Relaxed surfaces of NiCo2Al3 (P-3m1)

Miller indices refer to the conventional cell with roughly a = 4.0 Å, c = 4.9 Å. A slab's termination, or an adsorbate's site, needn't be the most stable one. Unless it was free, the lattice is the bulk crystal's, which may come from another functional.

A (11-20) slab (12 Al, 8 Co and 4 Ni atoms, net moment 1.3 μB), relaxed in RPBE:
24
Lattice="5.014 0 0 0 7.0957 0 0 0 20.165" pbc="T T F"
Al 2.507 0 6.939
Al 0.843 2.368 6.913
Al 4.171 4.728 6.913
Ni 0 0 7.096
Co 3.339 2.364 7.103
Co 1.675 4.732 7.103
Al 4.16 1.181 9.045
Al 0.854 5.915 9.045
Co 1.665 1.188 9.084
Ni 0 3.548 9.096
Al 2.507 3.548 9.056
Co 3.349 5.907 9.084
Ni 0 0 11.069
Al 2.507 0 11.109
Al 0.854 2.367 11.12
Co 3.349 2.359 11.081
Co 1.665 4.736 11.081
Al 4.16 4.729 11.12
Co 1.675 1.184 13.062
Ni 0 3.548 13.069
Co 3.339 5.911 13.062
Al 2.507 3.548 13.226
Al 4.171 1.18 13.252
Al 0.843 5.916 13.252

A (11-20) slab with C added as an adsorbate (12 Al, 1 C, 8 Co and 4 Ni atoms, net moment 0.4 μB), relaxed in RPBE with the first 12 atoms held:
25
Lattice="5.014 0 0 0 7.0957 0 0 0 20.165" pbc="T T F"
Al 2.507 0 5.688
Al 0.843 2.367 5.666
Al 4.171 4.728 5.666
Ni 0 0 5.842
Co 3.339 2.365 5.853
Co 1.675 4.731 5.853
Co 1.665 1.188 7.834
Al 4.16 1.181 7.794
Ni 0 3.548 7.847
Al 2.507 3.548 7.806
Al 0.854 5.915 7.794
Co 3.349 5.907 7.834
Al 0.828 2.383 9.816
Co 3.31 2.354 9.839
Co 1.704 4.741 9.839
Al 4.186 4.712 9.816
Ni 0 0 9.869
Al 2.507 0 9.918
Ni 0 3.548 11.781
Co 1.512 1.359 11.88
Co 3.502 5.737 11.88
Al 4.131 1.24 11.996
Al 2.507 3.548 11.997
Al 0.883 5.856 11.996
C 2.507 0 12.35
